Relaxed point defects in Cs3As (P63cm)

Each is one defect in a periodic cell, named by the atoms that it adds and removes. Nearby atoms may have rearranged, and its site needn't be the most stable one. Unless it was free, the lattice is the bulk crystal's, which may come from another functional.

One As vacancy (As11Cs36, charge +1), relaxed in r2SCAN+rVV10:
47
Lattice="10.6513 0 0 5.3256 9.2243 0 0 0 22.1953" pbc="T T T"
Cs 12.086 2.805 0.808
Cs 6.878 6.383 0.837
Cs 7.759 0.028 0.969
Cs 5.325 3.078 2.073
Cs 10.644 6.146 2.254
As 8.89 3.034 2.84
As 3.628 6.23 2.805
Cs 5.35 9.221 3.824
Cs 12.607 3.568 4.721
Cs 7.094 5.642 4.684
Cs 12.16 9.171 4.756
Cs 9.133 2.68 6.533
Cs 3.816 6.531 6.665
Cs 8.367 9.196 6.758
Cs 10.627 6.124 7.741
Cs 5.357 3.048 7.753
As 7.18 0.002 8.333
As 12.376 3.001 8.382
As 7.044 6.22 8.462
Cs 15.965 9.218 9.477
Cs 8.666 3.397 10.177
Cs 4.042 0.049 10.348
Cs 13.918 5.797 10.28
Cs 6.843 6.574 12.007
Cs 7.586 0.029 12.149
Cs 12.15 2.679 12.105
Cs 5.325 3.114 13.165
Cs 10.611 6.153 13.17
As 3.479 0.002 13.893
As 8.905 3.023 13.94
As 3.584 6.207 13.918
Cs 10.629 0.02 14.91
Cs 2.038 3.414 15.732
Cs 7.284 5.826 15.669
Cs 11.985 9.172 15.772
Cs 9.143 2.653 17.481
Cs 3.826 6.549 17.593
Cs 8.376 9.185 17.55
Cs 5.36 3.087 18.594
Cs 10.665 6.091 18.633
As 7.144 0.01 19.419
As 1.768 3.017 19.453
As 7.108 6.184 19.498
Cs 5.35 9.202 20.342
Cs 4.025 0.001 21.131
Cs 8.628 3.332 21.123
Cs 13.94 5.86 21.223

One As vacancy (As11Cs36, charge +2, atomic moments summing to 0.2 μB), relaxed in r2SCAN+rVV10:
47
Lattice="10.6513 0 0 5.3256 9.2243 0 0 0 22.1953" pbc="T T T"
Cs 12.095 2.793 0.815
Cs 7.768 0.019 0.932
Cs 6.88 6.411 0.851
Cs 5.321 3.084 2.036
Cs 10.649 6.141 2.22
As 3.644 6.22 2.816
As 8.891 3.017 2.854
Cs 0.007 0.006 3.831
Cs 12.591 3.572 4.741
Cs 7.085 5.626 4.72
Cs 12.124 9.191 4.73
Cs 9.13 2.687 6.552
Cs 3.809 6.526 6.685
Cs 8.382 9.193 6.76
Cs 5.366 3.066 7.797
Cs 10.641 6.105 7.78
As 7.172 0.01 8.295
As 1.732 2.978 8.347
As 7.059 6.238 8.42
Cs 15.963 9.217 9.477
Cs 8.665 3.412 10.208
Cs 13.924 5.788 10.298
Cs 4.038 0.043 10.355
Cs 6.844 6.58 12.022
Cs 12.155 2.676 12.111
Cs 7.578 0.028 12.15
Cs 5.32 3.118 13.184
Cs 10.611 6.155 13.189
As 3.481 0.001 13.894
As 8.901 3.021 13.938
As 14.236 6.211 13.915
Cs 10.63 0.018 14.884
Cs 2.033 3.421 15.732
Cs 7.284 5.821 15.663
Cs 11.981 9.174 15.765
Cs 9.146 2.634 17.474
Cs 8.38 9.181 17.535
Cs 3.829 6.556 17.566
Cs 5.365 3.089 18.582
Cs 10.663 6.088 18.621
As 7.128 0.007 19.45
As 1.783 3.012 19.472
As 7.109 6.189 19.522
Cs 5.339 9.205 20.313
Cs 4.01 0.007 21.146
Cs 8.64 3.331 21.101
Cs 13.951 5.861 21.201

One Cs vacancy (As12Cs35, charge -1), relaxed in r2SCAN+rVV10:
47
Lattice="10.6513 0 0 5.3256 9.2243 0 0 0 22.1953" pbc="T T T"
Cs 6.893 6.484 0.96
Cs 7.508 0.059 1.131
Cs 12.203 2.739 1.084
Cs 10.639 6.132 2.093
Cs 5.34 3.151 2.246
As 8.768 9.222 2.682
As 8.91 3.057 2.915
As 14.195 6.195 2.864
Cs 10.568 0.032 3.913
Cs 7.412 6.12 4.733
Cs 2.115 3.114 4.831
Cs 11.762 9.123 4.812
Cs 9.008 2.851 6.503
Cs 14.324 6.37 6.564
Cs 5.226 2.886 7.501
Cs 10.502 6.29 7.688
As 7.3 0.017 8.403
As 6.965 5.878 8.433
As 12.366 3.245 8.535
Cs 5.594 9.2 8.546
Cs 3.897 0.115 9.892
Cs 8.73 3.213 10.194
Cs 14.036 5.93 10.238
Cs 6.808 6.653 11.939
Cs 7.541 0.007 12.085
Cs 12.126 2.645 12.076
Cs 5.313 3.134 12.997
Cs 10.604 6.114 13.023
As 8.85 9.209 13.819
As 8.861 3.01 14.016
As 14.216 6.199 13.987
Cs 10.659 0.03 14.882
Cs 7.259 5.829 15.63
Cs 2.029 3.424 15.744
Cs 12.011 9.158 15.735
Cs 9.159 2.646 17.579
Cs 8.414 9.18 17.621
Cs 3.863 6.566 17.69
Cs 5.394 3.066 18.674
Cs 10.691 6.119 18.712
As 7.23 0.011 19.485
As 1.777 3.013 19.479
As 7.113 6.198 19.524
Cs 5.398 9.198 20.596
Cs 4.009 0.084 21.286
Cs 8.733 3.367 21.256
Cs 13.976 5.819 21.341

One interstitial As atom (As13Cs36, charge +1), loosely relaxed in r2SCAN+rVV10:
49
Lattice="10.6513 0 0 5.3256 9.2243 0 0 0 22.1953" pbc="T T T"
Cs 6.751 6.166 0.861
Cs 7.363 0.234 0.963
Cs 1.904 2.709 1.032
Cs 10.695 6.005 1.541
As 8.941 9.014 2.086
Cs 5.31 3.124 2.758
As 8.902 3.205 2.846
As 14.072 6.22 2.754
Cs 10.583 0.068 3.037
As 3.103 0.672 4.167
Cs 7.512 6.216 4.634
Cs 11.835 8.866 4.654
Cs 12.278 3.693 4.895
Cs 9.07 2.388 6.455
Cs 14.437 6.646 6.537
Cs 5.168 2.94 7.188
Cs 8.186 9.087 7.33
Cs 10.472 6.051 8.014
As 12.363 9.174 8.421
As 12.196 2.986 8.548
As 6.775 6.001 8.484
Cs 15.805 9.155 9.586
Cs 8.455 3.267 10.122
Cs 3.309 5.717 10.236
Cs 4.194 0.775 10.526
Cs 6.854 6.555 12.01
Cs 7.55 0.03 12.224
Cs 12.027 2.752 12.208
Cs 10.59 6.212 13.085
Cs 5.328 3.202 13.467
As 3.488 0.016 13.935
As 8.893 3.059 14.002
As 14.2 6.271 13.969
Cs 10.637 0.053 14.923
Cs 7.385 5.912 15.682
Cs 12.643 3.485 15.8
Cs 12.014 9.136 15.82
Cs 3.024 0.062 17.544
Cs 9.1 2.641 17.562
Cs 3.988 6.554 17.626
Cs 10.744 6.109 18.506
Cs 5.418 3.092 18.924
As 12.623 9.2 19.428
As 12.396 3.068 19.507
As 7.231 6.226 19.487
Cs 5.451 9.194 20.617
Cs 9.364 9.077 21.002
Cs 8.877 3.378 21.215
Cs 13.904 5.962 21.236

One interstitial As atom (As13Cs36, charge -1), loosely relaxed in r2SCAN+rVV10:
49
Lattice="10.6513 0 0 5.3256 9.2243 0 0 0 22.1953" pbc="T T T"
Cs 7.36 0.228 0.797
Cs 12.406 3.111 0.75
Cs 6.93 6.291 0.844
As 3.64 0.194 1.194
Cs 10.756 0.194 2.615
Cs 5.179 3.077 2.611
Cs 10.481 6.472 2.614
As 14.148 6.313 2.731
As 8.848 3.243 2.757
As 3.386 0.141 3.722
Cs 6.865 0.116 4.623
Cs 12.419 3.487 4.617
Cs 7.066 6.057 4.664
Cs 9.121 2.632 6.391
Cs 14.335 6.684 6.494
Cs 2.828 0.079 6.867
Cs 5.203 3.106 7.385
Cs 10.456 6.273 7.58
As 7.081 0.116 8.371
As 12.223 3.187 8.397
As 6.85 6.218 8.498
Cs 10.539 0.097 9.463
Cs 8.566 3.458 10.086
Cs 13.905 5.896 10.17
Cs 3.992 0.214 10.353
Cs 6.776 6.727 12.03
Cs 12.092 2.785 12.099
Cs 7.581 0.104 12.161
Cs 5.348 3.226 13.086
Cs 10.607 6.21 13.055
As 8.919 3.09 13.947
As 14.211 6.293 13.873
As 3.496 0.043 13.951
Cs 10.633 0.105 15.185
Cs 7.3 5.919 15.628
Cs 6.713 0.086 15.739
Cs 2.287 3.269 15.696
Cs 4.003 6.235 17.545
Cs 8.726 2.768 17.578
Cs 10.787 6.005 17.579
Cs 3.326 0.109 17.871
As 12.306 3.257 19.207
As 7.206 5.994 19.335
As 12.672 9.021 19.305
Cs 5.194 2.67 20.293
Cs 0.45 0.015 20.453
Cs 14.048 6.088 21.119
Cs 10.179 7.254 21.052
Cs 9.027 3.374 21.15

One interstitial As atom (As13Cs36, charge -3), loosely relaxed in r2SCAN+rVV10:
49
Lattice="10.6513 0 0 5.3256 9.2243 0 0 0 22.1953" pbc="T T T"
As 5.443 9.049 0.086
Cs 7.1 6.147 0.287
Cs 12.24 2.83 1.128
Cs 7.412 0.073 1.18
Cs 5.28 3.262 2.344
Cs 10.541 6.279 2.293
As 8.816 3.227 3.094
As 3.75 0.192 3.225
As 13.959 6.121 3.235
Cs 10.653 0.027 3.339
Cs 7.164 6.114 4.402
Cs 6.926 0.092 4.826
Cs 12.464 3.291 4.792
Cs 9.077 2.764 6.54
Cs 2.861 0.033 6.603
Cs 3.919 6.78 6.611
Cs 10.688 6.226 7.317
Cs 5.284 3.1 7.36
As 7.114 6.173 8.447
As 7.16 0.089 8.502
As 12.342 3.096 8.493
Cs 10.662 0.033 9.485
Cs 3.988 0.049 10.199
Cs 8.734 3.345 10.198
Cs 13.944 5.83 10.191
Cs 6.85 6.552 11.938
Cs 1.638 2.695 12.151
Cs 12.854 9.207 12.176
Cs 10.652 6.076 13.122
Cs 5.398 3.036 13.3
As 3.597 6.102 13.8
As 8.897 9.145 13.784
As 9.03 2.875 13.915
Cs 5.413 9.081 14.927
Cs 7.378 5.803 15.504
Cs 1.991 3.294 15.766
Cs 12.127 9.06 15.771
Cs 8.903 3.032 17.61
Cs 3.668 6.101 17.616
Cs 8.871 9.156 17.6
As 7.19 6.022 18.945
Cs 5.393 9.15 19.102
As 1.92 3.168 19.313
As 12.29 9.16 19.303
Cs 5.452 3.069 19.813
Cs 10.62 6.051 19.792
Cs 9.113 2.672 21.429
Cs 3.483 0.196 21.461
Cs 14.051 6.349 21.486

One interstitial As atom (As13Cs36, charge -2, atomic moments summing to 0.4 μB), loosely relaxed in r2SCAN+rVV10:
49
Lattice="10.6513 0 0 5.3256 9.2243 0 0 0 22.1953" pbc="T T T"
As 5.415 9.058 0.138
Cs 7.081 6.15 0.399
Cs 12.273 2.823 1.108
Cs 7.38 0.074 1.151
Cs 10.574 6.262 2.241
Cs 5.3 3.232 2.308
As 3.681 0.16 3.119
As 8.815 3.257 3.071
As 14.056 6.191 3.082
Cs 10.625 0.139 3.502
Cs 7.168 6.134 4.41
Cs 6.84 0.047 4.807
Cs 12.573 3.387 4.765
Cs 9.12 2.705 6.526
Cs 2.995 0.013 6.623
Cs 3.888 6.648 6.588
Cs 10.661 6.182 7.428
Cs 5.341 3.104 7.486
As 7.113 6.19 8.422
As 7.186 0.054 8.471
As 12.361 3.073 8.455
Cs 0.025 0.016 9.495
Cs 4.003 0.07 10.205
Cs 8.729 3.372 10.178
Cs 13.921 5.847 10.191
Cs 6.836 6.508 11.933
Cs 1.645 2.712 12.131
Cs 7.511 0.021 12.155
Cs 10.636 6.103 13.095
Cs 5.378 3.07 13.415
As 3.585 6.147 13.832
As 8.863 9.151 13.792
As 9.028 2.905 13.94
Cs 5.395 9.119 14.959
Cs 7.392 5.848 15.539
Cs 12.55 3.301 15.796
Cs 12.158 9.059 15.792
Cs 8.898 2.961 17.636
Cs 3.68 6.079 17.599
Cs 8.849 9.171 17.605
As 7.17 6.044 19.018
Cs 5.374 9.107 19.154
As 12.34 9.166 19.333
As 1.872 3.085 19.376
Cs 10.652 6.048 19.579
Cs 5.419 3.048 19.661
Cs 3.455 0.146 21.44
Cs 9.097 2.703 21.428
Cs 14.071 6.36 21.421

One interstitial Cs atom (As12Cs37, charge +1), relaxed in r2SCAN+rVV10:
49
Lattice="10.6513 0 0 5.3256 9.2243 0 0 0 22.1953" pbc="T T T"
Cs 1.511 2.52 0.988
Cs 10.604 6.02 0.959
Cs 6.825 6.567 0.968
Cs 12.915 9.122 1.041
Cs 5.372 3.038 1.857
As 14.062 6.047 2.792
As 8.999 8.99 2.821
As 9.018 3.125 2.855
Cs 5.321 9.102 3.815
Cs 2.315 3.002 4.628
Cs 6.948 5.642 4.592
Cs 10.771 6.138 4.624
Cs 6.861 0.449 4.67
Cs 9.34 2.865 6.551
Cs 14.25 6.397 6.625
Cs 8.585 8.895 6.564
Cs 5.394 2.971 7.37
As 12.507 9.173 8.219
As 7.13 6.01 8.316
As 1.88 2.935 8.367
Cs 10.764 6.018 8.948
Cs 5.374 9.067 9.233
Cs 3.97 0.227 10.199
Cs 8.466 3.011 10.173
Cs 3.782 5.533 10.282
Cs 7.181 6.443 12.006
Cs 12.069 2.705 12.082
Cs 12.822 8.905 12.124
Cs 5.363 2.952 12.977
As 8.842 2.865 13.945
As 3.701 6.017 13.872
Cs 10.672 6.033 13.88
As 8.887 9.146 13.899
Cs 5.346 9.103 14.776
Cs 2.25 3.159 15.735
Cs 7.124 5.626 15.701
Cs 6.731 0.098 15.818
Cs 9.273 2.559 17.539
Cs 3.78 6.482 17.633
Cs 8.405 8.992 17.663
Cs 5.398 2.975 18.607
Cs 10.673 6.009 18.762
As 1.803 2.935 19.482
As 12.489 9.129 19.491
As 7.089 6.055 19.61
Cs 5.347 9.113 20.433
Cs 8.605 3.156 21.191
Cs 3.979 0.113 21.278
Cs 3.478 5.667 21.271

As in place of one Cs atom (As13Cs35, charge +2), loosely relaxed in r2SCAN+rVV10:
48
Lattice="10.6513 0 0 5.3256 9.2243 0 0 0 22.1953" pbc="T T T"
Cs 1.82 2.79 0.774
Cs 13.377 9.051 0.842
Cs 6.303 6.809 0.902
Cs 5.448 2.83 2.494
Cs 10.385 6.007 2.611
As 9.628 2.38 2.712
As 13.97 5.838 2.715
As 2.72 0.163 2.879
As 0.331 0.405 3.468
Cs 12.958 8.932 4.508
Cs 1.974 3.253 4.712
Cs 6.568 6.486 4.689
Cs 9.335 2.466 6.414
Cs 2.978 0.082 6.604
Cs 14.205 6.207 6.752
Cs 5.422 3.014 7.748
Cs 10.466 6.163 7.727
As 12.49 9.179 8.235
As 6.96 6.249 8.406
As 12.405 3.135 8.455
Cs 10.602 0.008 9.317
Cs 8.685 3.435 10.083
Cs 3.943 0.105 10.206
Cs 13.925 5.853 10.389
Cs 6.806 6.554 11.99
Cs 7.506 0.15 12.057
Cs 12.149 2.642 12.069
Cs 10.619 6.181 13.027
Cs 5.292 3.175 13.439
As 8.907 3.112 13.901
As 8.824 9.198 13.857
As 14.187 6.317 13.96
Cs 10.654 0.098 14.89
Cs 12.551 3.474 15.675
Cs 7.377 5.989 15.671
Cs 12.024 9.092 15.721
Cs 8.866 2.677 17.474
Cs 3.94 6.43 17.565
Cs 3.216 0.175 17.651
Cs 10.613 6.169 18.255
As 12.27 3.124 19.215
Cs 5.339 3.094 19.274
As 12.426 9.166 19.448
As 7.199 6.249 19.551
Cs 0.067 0.07 20.162
Cs 13.669 5.841 21.08
Cs 8.939 3.499 21.189
Cs 9.375 8.715 21.418

As in place of one Cs atom (As13Cs35, charge -2), loosely relaxed in r2SCAN+rVV10:
48
Lattice="10.6513 0 0 5.3256 9.2243 0 0 0 22.1953" pbc="T T T"
Cs 1.64 2.297 1.358
Cs 13.136 8.878 1.407
Cs 6.341 7.472 1.479
Cs 10.667 5.867 1.77
Cs 5.522 2.859 1.875
As 3.51 5.58 2.716
As 9.353 8.968 2.729
As 8.949 2.919 3.129
As 10.168 0.795 3.765
Cs 7.444 5.61 4.572
Cs 6.717 0.3 4.923
Cs 12.35 3.535 4.886
Cs 2.418 0.003 5.912
Cs 14.75 7.109 5.904
Cs 9.236 2.451 6.594
Cs 5.194 3.142 7.407
Cs 10.672 6.285 7.424
As 7.074 6.19 8.319
As 7.147 0.044 8.578
As 12.362 3.064 8.589
Cs 5.379 9.179 9.331
Cs 3.848 0.099 9.976
Cs 13.982 5.942 9.967
Cs 8.676 3.412 10.112
Cs 6.847 6.553 11.935
Cs 7.565 0.046 12.104
Cs 12.133 2.701 12.109
Cs 5.287 3.092 13.008
Cs 10.632 6.177 13.015
As 3.61 6.198 13.926
As 8.772 9.203 13.898
As 8.855 3.081 13.995
Cs 10.595 0.066 14.983
Cs 2.017 3.412 15.732
Cs 7.235 5.879 15.663
Cs 11.983 9.118 15.715
Cs 9.146 2.818 17.581
Cs 14.391 6.515 17.691
Cs 8.465 9.07 17.688
Cs 5.363 3.042 18.427
Cs 10.71 6.051 19.196
As 7.214 0.064 19.335
As 1.775 2.922 19.407
As 7.051 6.106 19.566
Cs 15.96 9.205 20.404
Cs 9.432 9.221 21.345
Cs 8.561 3.258 21.37
Cs 3.601 5.456 21.369

As in place of one Cs atom (As13Cs35, charge +1, atomic moments summing to 0.4 μB), loosely relaxed in r2SCAN+rVV10:
48
Lattice="10.6513 0 0 5.3256 9.2243 0 0 0 22.1953" pbc="T T T"
Cs 1.816 2.792 0.773
Cs 6.274 6.828 0.913
Cs 13.405 9.053 0.854
Cs 5.434 2.826 2.494
Cs 10.377 6.01 2.61
As 9.634 2.393 2.721
As 13.965 5.831 2.703
As 2.729 0.173 2.881
As 0.337 0.412 3.469
Cs 12.971 8.934 4.522
Cs 1.977 3.253 4.723
Cs 6.561 6.495 4.697
Cs 9.342 2.464 6.429
Cs 2.965 0.085 6.624
Cs 14.206 6.2 6.771
Cs 5.423 3.008 7.707
Cs 10.474 6.152 7.72
As 12.484 9.171 8.226
As 12.401 3.117 8.45
As 6.953 6.24 8.403
Cs 15.92 9.211 9.355
Cs 8.684 3.43 10.088
Cs 3.951 0.104 10.216
Cs 13.937 5.839 10.4
Cs 6.809 6.547 11.993
Cs 7.51 0.146 12.072
Cs 12.147 2.641 12.081
Cs 10.628 6.176 12.994
Cs 5.272 3.173 13.408
As 8.896 3.111 13.896
As 8.823 9.195 13.866
As 14.189 6.323 13.962
Cs 10.655 0.119 14.917
Cs 12.559 3.48 15.664
Cs 7.365 5.989 15.658
Cs 12.022 9.11 15.717
Cs 8.859 2.691 17.467
Cs 3.212 0.178 17.633
Cs 3.944 6.434 17.558
Cs 10.612 6.162 18.22
As 12.282 3.128 19.205
Cs 5.346 3.087 19.277
As 12.433 9.161 19.468
As 7.204 6.251 19.563
Cs 0.08 0.08 20.174
Cs 13.658 5.849 21.074
Cs 8.946 3.487 21.172
Cs 9.367 8.717 21.398

As in place of one Cs atom (As13Cs35, charge -1, atomic moments summing to 0.4 μB), loosely relaxed in r2SCAN+rVV10:
48
Lattice="10.6513 0 0 5.3256 9.2243 0 0 0 22.1953" pbc="T T T"
Cs 1.577 2.482 1.161
Cs 13.036 9.028 1.188
Cs 6.354 7.492 1.496
Cs 10.571 5.999 1.932
Cs 5.466 3.019 1.987
As 3.404 5.801 2.776
As 9.196 9.174 2.813
As 8.951 2.907 3.041
As 10.167 0.815 3.533
Cs 7.403 5.684 4.669
Cs 6.788 0.049 4.779
Cs 12.551 3.311 4.777
Cs 4.116 7.09 6.158
Cs 7.854 9.204 6.26
Cs 9.288 2.357 6.531
Cs 5.263 3.061 7.433
Cs 10.715 6.17 7.418
As 7.077 6.181 8.362
As 1.729 2.986 8.512
As 12.502 9.212 8.475
Cs 5.347 9.163 9.557
Cs 3.924 0.041 10.026
Cs 13.962 5.857 9.986
Cs 8.679 3.389 10.079
Cs 6.877 6.509 11.957
Cs 7.505 0.016 12.108
Cs 12.142 2.738 12.102
Cs 5.289 3.094 12.995
Cs 10.611 6.159 13.109
As 3.59 6.192 13.887
As 8.781 9.22 13.875
As 8.846 3.045 13.983
Cs 10.607 0.032 14.918
Cs 2.057 3.381 15.736
Cs 7.23 5.843 15.677
Cs 11.986 9.173 15.735
Cs 9.161 2.723 17.573
Cs 3.773 6.526 17.649
Cs 8.442 9.099 17.653
Cs 5.376 3.026 18.516
Cs 10.698 6.062 18.942
As 7.195 0.024 19.409
As 1.798 2.94 19.451
As 7.059 6.143 19.569
Cs 5.323 9.199 20.412
Cs 8.584 3.343 21.321
Cs 3.566 5.573 21.328
Cs 9.367 9.169 21.327

Cs in place of one As atom (As11Cs37, charge +2), relaxed in r2SCAN+rVV10:
48
Lattice="10.6513 0 0 5.3256 9.2243 0 0 0 22.1953" pbc="T T T"
Cs 12.065 2.64 0.567
Cs 6.97 6.425 0.635
Cs 7.9 0.029 0.976
Cs 5.538 3.315 1.686
Cs 10.902 5.92 1.854
As 8.951 3.089 2.798
As 3.759 6.253 2.785
Cs 3.478 0.026 3.1
Cs 10.317 0.088 4.105
Cs 6.985 5.486 4.688
Cs 12.517 3.783 4.76
Cs 12.139 9.068 5.087
Cs 9.07 2.83 6.59
Cs 3.853 6.472 6.786
Cs 8.111 9.219 7.072
Cs 5.299 2.996 7.857
Cs 10.577 6.175 7.872
As 12.276 3.018 8.404
As 7.248 0.007 8.464
As 6.97 6.172 8.506
Cs 15.907 9.221 9.676
Cs 8.636 3.383 10.257
Cs 13.889 5.799 10.343
Cs 4.075 0.036 10.458
Cs 6.852 6.556 12.045
Cs 12.157 2.713 12.109
Cs 7.558 0.031 12.224
Cs 5.335 3.127 13.159
Cs 10.611 6.146 13.188
As 3.495 0.014 13.916
As 8.913 3.027 13.943
As 3.588 6.207 13.905
Cs 10.632 0.005 14.865
Cs 7.289 5.813 15.642
Cs 2.055 3.408 15.694
Cs 12.005 9.157 15.788
Cs 9.183 2.647 17.407
Cs 8.339 9.168 17.427
Cs 3.832 6.523 17.516
Cs 5.384 3.072 18.4
Cs 10.676 6.082 18.516
As 1.822 3.037 19.378
As 7.114 6.128 19.405
As 12.545 9.219 19.373
Cs 5.388 9.162 20.197
Cs 4.123 0.046 20.904
Cs 8.628 3.276 20.997
Cs 13.984 5.879 21.139

Cs in place of one As atom (As11Cs37, charge +1, atomic moments summing to 0.2 μB), loosely relaxed in r2SCAN+rVV10:
48
Lattice="10.6513 0 0 5.3256 9.2243 0 0 0 22.1953" pbc="T T T"
Cs 6.898 6.675 0.806
Cs 1.5 2.55 0.881
Cs 13.351 9.171 0.867
Cs 5.617 3.174 1.271
Cs 10.716 6.104 1.329
As 8.869 2.981 2.754
As 3.506 5.927 2.793
Cs 5.352 9.157 3.77
Cs 12.121 8.868 4.549
Cs 3.589 2.77 4.623
Cs 7.022 5.464 4.58
Cs 11.28 4.762 4.815
Cs 8.933 2.434 6.466
Cs 3.782 6.343 6.639
Cs 8.396 8.691 6.759
As 1.734 2.82 7.996
Cs 5.349 2.808 8.072
As 12.486 8.98 8.352
Cs 10.657 5.916 8.462
As 6.983 6.005 8.543
Cs 5.326 9.114 9.369
Cs 8.595 3.143 10.187
Cs 3.46 5.661 10.243
Cs 9.258 9.171 10.334
Cs 12.089 2.721 12.023
Cs 7.009 6.47 12.076
Cs 12.825 9.033 12.123
Cs 5.343 3.048 13.009
Cs 10.634 6.126 13.745
As 3.498 0.031 13.885
As 8.855 2.966 13.901
As 3.646 6.101 13.861
Cs 15.94 9.176 14.735
Cs 2.186 3.278 15.682
Cs 7.137 5.722 15.72
Cs 6.729 0.172 15.758
Cs 9.312 2.696 17.441
Cs 8.455 9.078 17.473
Cs 14.397 6.562 17.576
Cs 5.445 3.114 18.447
Cs 10.714 6.114 18.827
As 7.142 0.063 19.377
As 1.924 3.09 19.437
As 7.154 6.1 19.564
Cs 5.444 9.201 19.993
Cs 4.031 0.185 21.053
Cs 8.798 3.223 21.062
Cs 3.501 5.834 21.235
